Relaxed structures from a DFT study of N2 adsorbed on Sc/Si-terminated ScSi(010) (axes c < a < b)

They can include metastable forms and reference structures, such as a clean host or a free molecule. Learned potentials proposed many of the starting structures, and made any amorphous part.

A slab (N2Sc32Si32), relaxed in rev-vdW-DF2 with the first 32 atoms held:
66
Lattice="10.8048 0 0 -0.896 10.7675 0 0 0 25" pbc="T T F"
Sc 0.619 0.673 6
Sc 6.022 0.673 6
Sc 3.096 3.365 6
Sc 8.499 3.365 6
Sc 0.171 6.057 6
Sc 5.574 6.057 6
Sc 2.648 8.749 6
Sc 8.051 8.749 6
Si 3.321 0.673 6.562
Si 8.723 0.673 6.562
Si 0.395 3.365 6.562
Si 5.798 3.365 6.562
Si 2.873 6.057 6.562
Si 8.275 6.057 6.562
Si -0.053 8.749 6.562
Si 5.35 8.749 6.562
Si 4.559 2.019 8.182
Si 9.961 2.019 8.182
Si 1.634 4.711 8.182
Si 7.036 4.711 8.182
Si 4.111 7.403 8.182
Si 9.514 7.403 8.182
Si 1.186 10.095 8.182
Si 6.588 10.095 8.182
Sc 1.858 2.019 8.744
Sc 7.26 2.019 8.744
Sc 4.335 4.711 8.744
Sc 9.738 4.711 8.744
Sc 1.41 7.403 8.744
Sc 6.812 7.403 8.744
Sc 3.887 10.095 8.744
Sc 9.289 10.095 8.744
Sc 4.503 2.002 10.935
Sc 1.689 4.729 10.935
Sc 9.526 7.46 10.935
Sc 6.576 10.038 10.935
Sc 9.947 2.031 10.959
Sc 7.049 4.698 10.959
Sc 4.146 7.371 10.956
Sc 1.151 10.127 10.956
Si 7.197 1.95 11.389
Si 9.801 4.782 11.389
Si 1.436 7.432 11.467
Si 3.862 10.068 11.467
Si 1.827 2.049 11.554
Si 4.365 4.682 11.553
Si 6.844 7.375 11.553
Si 9.258 10.123 11.553
Si 8.499 3.365 12.816
Si 5.971 0.619 13.083
Si 0.221 6.112 13.084
Si 0.575 0.716 13.215
Si 3.097 3.365 13.21
Si 5.618 6.016 13.215
Si 2.648 8.749 13.163
Si 8.05 8.75 13.209
Sc 3.31 0.664 13.595
Sc 2.882 6.067 13.595
Sc 5.341 8.738 13.595
Sc -0.044 8.76 13.595
Sc 8.618 0.845 13.701
Sc 5.976 3.276 13.7
Sc 0.217 3.456 13.699
Sc 8.379 5.886 13.7
N 7.959 2.778 14.498
N 9.038 3.952 14.496

A slab (N2Sc32Si32), relaxed in rev-vdW-DF2 with the first 32 atoms held:
66
Lattice="10.8048 0 0 -0.896 10.7675 0 0 0 25" pbc="T T F"
Sc 0.619 0.673 6
Sc 6.022 0.673 6
Sc 3.096 3.365 6
Sc 8.499 3.365 6
Sc 0.171 6.057 6
Sc 5.574 6.057 6
Sc 2.648 8.749 6
Sc 8.051 8.749 6
Si 3.321 0.673 6.562
Si 8.723 0.673 6.562
Si 0.395 3.365 6.562
Si 5.798 3.365 6.562
Si 2.873 6.057 6.562
Si 8.275 6.057 6.562
Si -0.053 8.749 6.562
Si 5.35 8.749 6.562
Si 4.559 2.019 8.182
Si 9.961 2.019 8.182
Si 1.634 4.711 8.182
Si 7.036 4.711 8.182
Si 4.111 7.403 8.182
Si 9.514 7.403 8.182
Si 1.186 10.095 8.182
Si 6.588 10.095 8.182
Sc 1.858 2.019 8.744
Sc 7.26 2.019 8.744
Sc 4.335 4.711 8.744
Sc 9.738 4.711 8.744
Sc 1.41 7.403 8.744
Sc 6.812 7.403 8.744
Sc 3.887 10.095 8.744
Sc 9.289 10.095 8.744
Sc 4.556 2.016 10.942
Sc 9.961 2.017 10.938
Sc 1.634 4.713 10.938
Sc 7.039 4.714 10.942
Sc 4.109 7.403 10.938
Sc 9.511 7.4 10.939
Sc 1.188 10.097 10.939
Sc 6.59 10.095 10.938
Si 1.859 2.022 11.497
Si 7.26 2.019 11.505
Si 4.335 4.711 11.505
Si 9.737 4.707 11.497
Si 1.409 7.404 11.495
Si 6.809 7.402 11.497
Si 3.891 10.096 11.497
Si 9.291 10.094 11.495
Si 0.623 0.673 13.158
Si 6.022 0.668 13.155
Si 3.092 3.365 13.155
Si 8.504 3.365 13.155
Si 0.168 6.057 13.158
Si 5.574 6.061 13.155
Si 8.051 8.745 13.158
Si 2.648 8.752 13.158
Sc 3.326 0.679 13.58
Sc 8.726 0.67 13.576
Sc 0.395 3.365 13.572
Sc 5.798 3.365 13.614
Sc 2.869 6.06 13.576
Sc 8.269 6.051 13.58
Sc -0.053 8.749 13.575
Sc 5.35 8.749 13.572
N 5.798 3.365 15.884
N 5.798 3.365 17.004

A slab (N2Sc32Si32), relaxed in rev-vdW-DF2 with the first 32 atoms held:
66
Lattice="10.8048 0 0 -0.896 10.7675 0 0 0 25" pbc="T T F"
Sc 0.619 0.673 6
Sc 6.022 0.673 6
Sc 3.096 3.365 6
Sc 8.499 3.365 6
Sc 0.171 6.057 6
Sc 5.574 6.057 6
Sc 2.648 8.749 6
Sc 8.051 8.749 6
Si 3.321 0.673 6.562
Si 8.723 0.673 6.562
Si 0.395 3.365 6.562
Si 5.798 3.365 6.562
Si 2.873 6.057 6.562
Si 8.275 6.057 6.562
Si -0.053 8.749 6.562
Si 5.35 8.749 6.562
Si 4.559 2.019 8.182
Si 9.961 2.019 8.182
Si 1.634 4.711 8.182
Si 7.036 4.711 8.182
Si 4.111 7.403 8.182
Si 9.514 7.403 8.182
Si 1.186 10.095 8.182
Si 6.588 10.095 8.182
Sc 1.858 2.019 8.744
Sc 7.26 2.019 8.744
Sc 4.335 4.711 8.744
Sc 9.738 4.711 8.744
Sc 1.41 7.403 8.744
Sc 6.812 7.403 8.744
Sc 3.887 10.095 8.744
Sc 9.289 10.095 8.744
Sc 9.973 2.006 10.925
Sc 1.633 4.711 10.941
Sc 7.034 4.708 10.928
Sc 4.098 7.413 10.925
Sc 9.507 7.396 10.947
Sc 1.186 10.095 10.938
Sc 6.588 10.093 10.941
Sc 4.563 2.023 10.95
Si 1.873 2.022 11.504
Si 7.259 2.015 11.494
Si 4.331 4.71 11.494
Si 9.734 4.708 11.496
Si 1.392 7.4 11.503
Si 6.81 7.399 11.496
Si 3.888 10.11 11.504
Si 9.288 10.077 11.503
Si 8.551 3.313 13.078
Si 5.518 6.105 13.078
Si 0.631 0.662 13.158
Si 6.029 0.703 13.169
Si 3.126 3.375 13.169
Si 0.14 6.047 13.168
Si 8.044 8.716 13.168
Si 2.636 8.76 13.158
Sc 3.33 0.683 13.595
Sc 8.736 0.653 13.577
Sc 0.411 3.354 13.578
Sc 2.851 6.069 13.577
Sc -0.062 8.738 13.593
Sc 5.337 8.763 13.578
Sc 8.16 5.931 13.719
Sc 5.906 3.483 13.762
N 7.125 4.806 15.297
N 6.459 4.082 15.933

A slab (N2Sc32Si32), relaxed in rev-vdW-DF2 with the first 32 atoms held:
66
Lattice="10.8048 0 0 -0.896 10.7675 0 0 0 25" pbc="T T F"
Sc 0.619 0.673 6
Sc 6.022 0.673 6
Sc 3.096 3.365 6
Sc 8.499 3.365 6
Sc 0.171 6.057 6
Sc 5.574 6.057 6
Sc 2.648 8.749 6
Sc 8.051 8.749 6
Si 3.321 0.673 6.562
Si 8.723 0.673 6.562
Si 0.395 3.365 6.562
Si 5.798 3.365 6.562
Si 2.873 6.057 6.562
Si 8.275 6.057 6.562
Si -0.053 8.749 6.562
Si 5.35 8.749 6.562
Si 4.559 2.019 8.182
Si 9.961 2.019 8.182
Si 1.634 4.711 8.182
Si 7.036 4.711 8.182
Si 4.111 7.403 8.182
Si 9.514 7.403 8.182
Si 1.186 10.095 8.182
Si 6.588 10.095 8.182
Sc 1.858 2.019 8.744
Sc 7.26 2.019 8.744
Sc 4.335 4.711 8.744
Sc 9.738 4.711 8.744
Sc 1.41 7.403 8.744
Sc 6.812 7.403 8.744
Sc 3.887 10.095 8.744
Sc 9.289 10.095 8.744
Sc 4.559 1.991 10.939
Sc 9.96 2.05 10.938
Sc 1.603 4.71 10.938
Sc 7.023 4.705 10.938
Sc 4.118 7.394 10.945
Sc 9.518 7.416 10.938
Sc 1.214 10.097 10.939
Sc 6.598 10.088 10.945
Si 1.857 2.02 11.488
Si 7.258 2.016 11.51
Si 4.311 4.684 11.453
Si 9.713 4.734 11.525
Si 1.413 7.405 11.511
Si 6.82 7.396 11.491
Si 3.91 10.074 11.534
Si 9.314 10.121 11.453
Si 0.623 0.682 13.145
Si 3.088 3.36 13.145
Si 5.514 5.98 13.073
Si 8.122 8.814 13.074
Si 6.036 0.642 13.179
Si 8.482 3.402 13.172
Si 0.133 6.071 13.172
Si 2.68 8.738 13.179
Sc 3.311 0.682 13.579
Sc 8.738 0.691 13.575
Sc 5.78 3.349 13.579
Sc 0.4 3.36 13.58
Sc 2.856 6.041 13.575
Sc -0.038 8.768 13.579
Sc 8.143 6.179 13.723
Sc 5.486 8.624 13.761
N 6.931 7.293 15.163
N 6.205 7.96 15.81

A slab (N2Sc32Si32), relaxed in rev-vdW-DF2 with the first 32 atoms held:
66
Lattice="10.8048 0 0 -0.896 10.7675 0 0 0 25" pbc="T T F"
Sc 0.619 0.673 6
Sc 6.022 0.673 6
Sc 3.096 3.365 6
Sc 8.499 3.365 6
Sc 0.171 6.057 6
Sc 5.574 6.057 6
Sc 2.648 8.749 6
Sc 8.051 8.749 6
Si 3.321 0.673 6.562
Si 8.723 0.673 6.562
Si 0.395 3.365 6.562
Si 5.798 3.365 6.562
Si 2.873 6.057 6.562
Si 8.275 6.057 6.562
Si -0.053 8.749 6.562
Si 5.35 8.749 6.562
Si 4.559 2.019 8.182
Si 9.961 2.019 8.182
Si 1.634 4.711 8.182
Si 7.036 4.711 8.182
Si 4.111 7.403 8.182
Si 9.514 7.403 8.182
Si 1.186 10.095 8.182
Si 6.588 10.095 8.182
Sc 1.858 2.019 8.744
Sc 7.26 2.019 8.744
Sc 4.335 4.711 8.744
Sc 9.738 4.711 8.744
Sc 1.41 7.403 8.744
Sc 6.812 7.403 8.744
Sc 3.887 10.095 8.744
Sc 9.289 10.095 8.744
Sc 4.517 2.013 10.94
Sc 9.958 2.028 10.932
Sc 1.656 4.716 10.945
Sc 7.01 4.712 10.948
Sc 9.522 7.438 10.946
Sc 6.584 10.04 10.941
Sc 1.175 10.12 10.948
Sc 4.141 7.388 10.952
Si 7.208 1.927 11.424
Si 9.774 4.754 11.41
Si 1.837 2.044 11.53
Si 4.33 4.702 11.521
Si 1.434 7.417 11.474
Si 6.841 7.384 11.549
Si 3.882 10.079 11.48
Si 9.274 10.111 11.523
Si 8.436 3.379 12.836
Si 0.625 0.682 13.149
Si 6.007 0.652 13.137
Si 0.241 6.1 13.09
Si 3.05 3.369 13.208
Si 5.59 6.048 13.201
Si 2.658 8.749 13.163
Si 8.061 8.758 13.2
Sc 3.324 0.659 13.588
Sc 5.776 3.339 13.588
Sc 2.886 6.063 13.598
Sc -0.039 8.748 13.588
Sc 5.345 8.76 13.604
Sc 8.75 0.88 13.691
Sc 0.142 3.375 13.733
Sc 8.382 5.89 13.691
N 8.866 2.718 14.582
N 8.99 4.122 14.58
